Relaxed structures: amorphous As34Si11.5Se54.5

A learned potential made each cell by melting and quenching, and set its density. DFT then relaxed only the atoms.

A cell of the glass (As28Se44Si9), relaxed in r2SCAN-D3:
81
Lattice="13.622 0 0 0 13.622 0 0 0 13.622" pbc="T T T"
Se 0.051 0.172 0.057
As 12.675 4.098 0.427
Se 9.087 5.836 0.44
As 0.981 10.688 0.802
Se 2.507 6.065 0.862
As 9.847 8.044 1.015
Se 7.662 8.966 1.391
Se 3.591 9.684 1.393
Se 11.198 2.665 1.68
As 1.584 12.911 1.711
Se 5.679 13.229 1.717
Si 6.2 1.818 1.761
Se 12.893 5.63 2.294
Se 4.407 3.016 2.601
Se 0.458 9.169 2.594
As 11.868 9.849 3.108
Se 8.942 12.11 3.263
Se 7.776 2.416 3.356
As 10.582 7.617 3.387
Si 7.975 10.036 3.377
As 13.407 13.066 3.375
As 11.663 4.024 3.63
As 9.511 5.259 3.627
As 6.733 12.852 3.893
Se 0.653 1.513 4.21
Si 5.914 3.467 4.224
Se 5.944 10.589 4.23
Se 6.116 5.737 4.454
Se 8.987 8.635 4.851
As 0.651 11.494 5.121
Se 3.299 7.509 5.165
Se 12.072 10.498 5.383
Se 11.074 0.538 5.495
Se 1.315 4.574 5.89
As 13.342 6.324 5.853
Se 9.424 4.944 5.979
As 1.266 8.345 6.056
Se 5.218 2.538 6.151
As 13.169 1.414 6.318
Si 7.244 5.552 6.427
As 3.207 5.753 6.818
Se 2.648 13.603 7.01
As 0.386 12.842 7.155
As 9.64 0.942 7.388
Se 7.073 7.564 7.525
Se 6.36 3.902 7.775
As 1.98 7.4 8.228
As 13.355 6.373 8.334
Se 10.838 2.658 8.52
Se 12.318 8.558 8.686
Se 10.136 12.679 8.902
Se 10.037 5.708 9.218
As 3.465 12.993 9.185
Se 2.63 10.71 9.3
Si 8.132 6.904 9.452
Se 3.665 3.256 9.796
As 12.356 1.33 9.891
Se 7.523 1.48 10.127
Si 10.897 7.586 10.178
Se 6.792 5.428 10.541
As 4.864 6.907 10.479
Se 8.936 8.753 10.545
Se 13.595 3.301 10.574
Se 1.717 0.093 10.674
Si 9.252 0.108 10.747
As 2.986 5.314 10.93
Si 2.019 2.315 11.057
Se 13.048 10.931 11.307
As 1.848 10.671 11.62
Se 10.962 1.154 11.856
Se 1.808 8.271 11.865
As 6.427 0.5 12.045
Se 12.08 6.992 12.045
Se 8.215 12.496 12.347
As 10.823 5.025 12.588
Se 5.404 7.571 12.732
As 3.906 4.629 13.135
Se 2.572 2.585 13.266
Se 7.026 2.448 13.376
As 12.4 11.735 13.463
Si 3.328 8.032 13.591

A cell of the glass (As26Se42Si9), relaxed in r2SCAN-D3:
77
Lattice="13.3952 0 0 0 13.3952 0 0 0 13.3952" pbc="T T T"
As 5.811 2.811 0.115
As 9.826 12.466 0.422
As 7.326 7.033 0.506
Se 3.939 8.226 0.526
Se 6.428 0.514 0.654
As 11.889 0.362 1.019
Si 0.18 4.486 1.073
Si 4.423 10.364 1.235
Se 9.449 3.417 1.658
Se 9.382 7.249 1.739
As 12.788 11.547 1.734
Se 6.566 10.393 2.076
Se 10.527 10.868 2.094
Se 1.404 2.877 2.189
Se 6.431 5.585 2.235
Se 12.332 5.728 2.519
Se 3.16 11.151 2.868
As 8.703 5.318 2.998
Se 2.46 6.339 3.821
As 5.58 0.019 4.039
As 5.509 10.949 4.164
Si 0.356 5.523 4.287
As 0.935 3.187 4.528
Se 0.62 9.421 4.608
As 8.006 0.192 4.653
As 12.269 0.137 4.9
Se 12.043 2.508 4.882
Se 10.958 7.846 4.884
Se 8.153 2.654 5.014
Se 8.045 10.486 5.126
As 2.769 8.295 5.209
As 11.039 10.725 6.04
As 9.29 6.547 6.059
As 12.744 6.787 6.11
Se 0.976 12.811 6.174
Se 5.767 7.333 6.263
Se 4.818 13.392 6.369
As 0.18 10.486 6.662
Se 10.794 13.094 6.701
Se 4.942 3.59 6.773
Si 7.056 13.174 6.795
Si 7.131 3.004 7.008
As 11.087 5.224 7.166
Se 2.065 7.541 7.362
Se 7.466 10.97 7.369
Si 5.71 5.599 7.602
Se 8.877 8.064 8.134
Se 7.833 4.817 8.235
Se 7.692 1.265 8.392
As 10.355 10.056 8.393
Se 0.378 2.306 8.574
As 4.062 8.241 8.557
As 0.236 13.323 8.599
Se 12.216 8.545 9.022
As 10.699 6.694 9.201
As 2.68 2.025 9.407
Se 4.563 6.091 9.509
Se 2.312 13.013 9.728
Se 2.517 8.829 10.463
Se 7.449 12.267 10.585
Se 6.243 8.815 10.932
Se 5.648 2.22 11.136
As 0.62 4.517 11.364
Se 2.448 2.97 11.597
As 10.83 11.455 11.775
Si 7.194 0.717 11.902
Se 9.174 1.901 11.931
Si 4.182 9.272 11.9
Se 9.552 9.383 11.873
Se 7.978 5.488 12.098
As 7.412 10.479 12.236
Se 13.284 0.08 12.471
Se 4.193 11.444 12.618
As 13.103 11.07 12.656
Se 12.27 3.623 12.806
Si 8.12 3.515 13.214
Se 1.501 5.835 13.177

A cell of the glass (As26Se42Si9), relaxed in r2SCAN-D3:
77
Lattice="13.3952 0 0 0 13.3952 0 0 0 13.3952" pbc="T T T"
As 0.181 7.13 0.032
Se 2.157 5.878 0.598
Si 11.505 4.281 0.767
As 9.133 4.448 0.886
As 0.906 9.313 1.07
Se 12.033 10.102 1.072
Si 1.157 2.099 1.386
As 8.277 2.166 1.412
Se 4.496 8.646 1.425
Se 5.911 2.71 1.492
Se 1.581 13.25 1.632
Se 11.996 6.343 1.683
Se 12.385 2.544 2.045
Se 5.574 12.011 2.113
Se 9.783 12.392 2.322
Se 7.95 9.075 2.723
Se 2.701 3.108 2.758
As 1.675 5.275 2.901
Si 5.81 9.876 2.852
As 11.949 11.558 2.993
As 9.215 4.988 3.335
Si 3.428 8.23 3.407
Se 1.177 8.682 3.408
Se 6.927 5.754 3.587
As 6.114 3.492 3.789
Si 9.008 10.808 3.796
As 8.493 2.653 3.862
As 6.592 13.297 3.902
Se 3.627 6.085 4.13
As 2.879 12.451 4.641
Se 10.96 10.084 4.689
Se 4.734 9.45 4.847
Se 1.231 0.807 4.979
Se 4.717 0.5 5.266
Se 7.582 11.648 5.371
Se 12.064 5.751 6.035
Se 1.99 4.417 6.636
Se 9.026 4.136 6.697
As 13.306 7.739 6.656
Se 2.24 11.416 6.786
Se 8.941 7.751 6.953
Si 1.218 0.023 7.114
As 12.318 2.357 7.341
As 6.97 5.183 7.395
As 2.105 6.667 7.431
Se 5.641 3.108 7.577
As 10.348 5.922 7.67
Se 12.493 13.394 7.885
Se 2.452 1.348 8.535
As 0.992 3.245 8.494
As 10.018 10.85 8.516
Se 7.698 10.428 8.902
Se 12.81 8.177 8.977
Se 8.304 0.75 9.155
Se 10.901 2.969 9.161
Se 5.171 8.119 9.172
As 9.192 8.633 9.184
Se 4.941 12.502 9.174
As 3.162 9.443 9.351
As 0.996 6.448 9.653
Si 5.559 3.733 9.753
Se 7.286 5.226 9.854
Se 3.609 4.807 10.345
Si 6.48 0.258 10.415
Se 10.79 11.594 10.703
As 12.158 2.131 11.041
As 4.055 11.117 10.96
Si 9.277 13.238 11.034
As 4.559 6.867 11.146
As 2.305 7.974 11.132
Se 5.514 2.121 11.355
Se 1.883 12.032 11.446
Se 12.3 4.369 12.016
Se 7.409 12.561 12.191
Se 10.273 1.383 12.384
Se 1.78 2.285 12.589
As 2.907 0.17 13.002

A cell of the glass (As28Se44Si9), relaxed in r2SCAN-D3:
81
Lattice="13.622 0 0 0 13.622 0 0 0 13.622" pbc="T T T"
Si 11.016 5.38 0.017
Se 9.433 9.658 0.001
As 11.675 10.521 0.075
As 3.197 2.118 0.749
Se 4.473 4.143 0.653
As 12.794 8.379 0.667
As 8.061 11.37 1.023
Se 10.714 3.392 1.072
Se 11.15 6.926 1.68
As 9.753 13.091 1.674
Se 1.9 10.21 1.82
Se 6.437 0.486 2.149
As 11.098 11.18 2.4
Se 2.187 6.436 2.469
Si 4.334 1.248 2.668
Se 7.479 3.667 2.719
As 5.294 4.636 2.883
As 0.041 0.653 3.12
Se 13.29 4.113 3.214
Se 7.667 7.419 3.177
Si 2.577 8.548 3.26
Se 4.733 9.287 3.463
As 8.853 5.396 3.592
Se 3.465 13.037 3.689
Se 12.709 12.194 3.838
Se 10.3 1.93 4.13
Se 4.186 2.937 4.187
As 1.16 5.509 4.512
As 12.615 2.291 4.696
As 5.834 7.576 4.774
As 1.788 0.61 4.939
Se 13.367 7.398 4.996
As 8.498 10.17 5.052
Se 6.781 11.859 5.124
Se 1.664 8.713 5.365
Si 9.349 2.847 5.998
As 8.763 5.218 6.063
Se 0.999 12.379 6.299
Se 7.585 1.487 6.441
Se 10.422 10.837 6.381
Se 6.437 4.932 6.543
As 7.132 8.75 6.575
As 5.531 10.623 6.796
As 11.642 0.603 7.504
Se 0.948 2.943 7.579
Se 10.888 2.917 7.661
As 6.919 3.12 8.084
Se 2.936 5.712 8.281
Se 4.694 2.281 8.412
As 6.776 11.905 8.528
Se 1.52 13.129 8.451
Si 10.161 11.029 8.651
As 13.565 1.243 8.965
As 0.973 4.675 9.249
Se 10.956 6.225 9.254
Se 10.403 13.223 9.326
Si 3.989 4.122 9.558
Se 4.825 8.627 9.623
Se 11.907 9.822 9.56
Se 8.215 10.249 9.573
Se 4.923 12.256 10.062
As 9.444 4.683 10.35
Se 5.777 5.092 10.591
As 10.75 8.081 10.817
Se 10.869 2.807 11.038
Se 2.301 3.553 10.965
Si 4.291 10.299 11.061
As 4.421 6.93 11.34
Se 2.086 10.61 11.672
As 12.993 7.685 11.929
Se 12.939 5.365 12.431
Se 9.139 5.897 12.428
Se 7.33 12.37 12.594
Se 4.294 0.803 12.687
Se 7.558 2.477 12.678
Si 9.827 2.164 12.952
Se 5.978 7.649 13.019
Se 10.67 0.055 13.147
As 4.923 9.756 13.32
As 2.538 8.998 13.417
Si 6.429 0.64 13.479

A cell of the glass (As26Se43Si9), relaxed in r2SCAN-D3:
78
Lattice="13.4585 0 0 0 13.4585 0 0 0 13.4585" pbc="T T T"
Si 6.379 8.582 0.462
Se 5.256 10.556 0.71
Se 11.905 1.849 0.943
Si 3.616 8.957 0.856
Se 8.55 8.482 1.188
Se 4.906 7.188 1.538
Se 8.583 0.17 1.844
As 11.946 5.785 1.882
As 0.266 0.551 1.984
Se 11.952 8.219 2.038
Se 1.836 9.683 2.066
As 1.324 3.509 2.273
Si 10.778 0.477 2.375
Se 12.205 12.149 2.378
Se 3.706 3.664 2.643
Se 5.474 0.47 2.911
Se 7.682 3.604 2.871
Se 0.547 5.608 3.19
As 8.563 8.223 3.545
As 7.608 1.328 3.763
As 10.858 9.109 3.96
As 0.516 1.953 4.067
As 11.829 3.206 4.117
As 4.004 1.883 4.217
As 9.531 6 4.481
Se 10.659 1.152 4.555
As 6.403 4.701 4.607
As 7.004 9.961 4.633
Se 3.747 9.127 4.784
As 3.448 11.576 4.806
Se 8.708 11.619 4.957
Se 10.935 7.502 5.749
Se 5.557 2.831 5.828
Se 1.544 11.75 6.291
Se 1.688 4.066 6.374
As 8.102 5.377 6.386
As 11.727 3.976 6.509
Se 4.941 12.402 6.534
Se 6.923 8.793 6.72
Se 9.356 3.355 6.777
Si 4.614 8.543 6.799
As 1.845 6.376 6.952
Se 11.729 11.087 6.994
Se 4.315 6.339 7.203
As 9.321 11.079 7.251
Se 12.456 1.93 7.516
Si 3.213 11.637 7.835
As 1.154 2.664 8.249
Se 9.079 13.305 8.183
Se 3.708 9.55 8.623
Se 0.766 6.443 9.038
Se 5.681 1.9 9.16
Si 11.941 11.167 9.274
Se 2.89 12.91 9.685
Se 0.328 9.933 9.864
As 6.749 5.135 10.132
Se 12.572 13.194 10.137
Se 11.832 3.813 10.231
As 0.711 4.29 10.155
Se 10.028 10.331 10.222
Si 8.79 12.301 10.222
As 7.637 2.826 10.31
Se 6.612 11.907 10.619
Si 0.998 11.987 10.631
Se 4.503 4.816 10.997
As 4.416 2.419 11.12
Se 9.817 6.73 11.27
Se 6.686 8.202 11.729
Se 9.401 0.129 11.968
Si 11.012 4.946 12.072
As 7.743 5.98 12.24
As 6.521 2.307 12.441
Se 2.549 8.425 12.376
As 7.067 13.309 12.595
Se 1.563 12.028 12.828
Se 9.589 3.707 13.214
Se 12.918 5.737 13.152
As 0.784 9.775 13.328

A cell of the glass (As28Se44Si9), relaxed in r2SCAN-D3:
81
Lattice="13.622 0 0 0 13.622 0 0 0 13.622" pbc="T T T"
Se 4.799 12.122 0.104
As 9.408 0.136 0.233
Se 4.304 2.174 0.18
Se 7.671 9.681 0.241
Se 10.842 8.192 0.487
As 2.09 2.638 1.048
As 10.804 11.804 0.971
Se 4.52 7.837 1.431
Se 10.707 1.77 1.493
Se 8.362 4.745 1.615
As 8.799 8.149 1.757
Si 2.28 8.185 1.786
As 1.706 0.4 2.173
Se 1.055 6.377 2.479
Si 9.031 2.808 2.635
Se 7.224 1.445 2.887
Se 3.737 0.038 3.326
Se 1.949 9.59 3.542
As 8.593 13.21 3.622
As 9.006 5.831 3.656
Se 9.367 9.568 3.656
Se 12.408 13.143 3.894
As 0.231 1.459 3.986
Se 3.031 3.689 4.138
Se 6.539 12.03 4.061
As 7.034 9.662 4.165
Se 6.646 6.067 4.267
Si 0.951 7.662 4.361
Se 9.788 3.716 4.597
Si 3.33 1.579 4.961
As 12.737 10.323 5.031
Se 12.441 7.896 5.092
Se 9.313 0.619 5.682
Se 1.42 0.92 5.993
Se 13.179 4.384 5.952
Se 2.402 7.029 6.01
As 4.325 4.21 6.144
As 11.485 13.345 6.111
Se 5.043 1.884 6.414
As 6.229 7.003 6.44
As 10.802 10.97 6.461
As 7.15 9.342 6.627
Se 4.88 10.062 6.768
Se 0.642 10.815 6.861
As 5.549 12.403 7.079
Si 1.166 5.476 7.153
As 11.673 5.41 7.532
As 8.267 6.214 7.494
Se 7.631 3.931 8.047
Se 2.752 4.1 7.997
Se 7.527 12.314 8.021
As 12.407 10.458 8.337
Se 13.475 6.456 8.745
As 11.149 3.442 9.046
Se 3.226 12.84 8.994
Se 12.636 12.602 9.457
Se 13.299 2.631 9.651
Se 7.648 7.016 9.695
Si 7.245 4.795 10.136
As 3.364 10.892 10.448
Se 5.133 4.196 10.678
Se 5.659 10.412 10.712
As 10.604 5.156 10.82
As 3.757 0.762 10.852
Se 10.073 10.381 11.027
Se 6.124 0.614 11.057
Se 1.852 5.03 11.199
Si 11.419 12.226 11.341
Se 10.225 0.533 11.641
Si 0.134 3.599 11.665
Se 8.657 4.011 11.714
As 6.565 12.142 12.101
As 2.97 12.511 12.333
Se 11.937 4.494 12.685
As 3.744 7.687 12.763
Se 0.673 1.77 12.923
As 5.094 4.367 13.114
Se 12.723 11.911 13.189
As 2.86 5.441 13.324
Se 1.683 8.858 13.31
Si 9.833 10.075 13.272
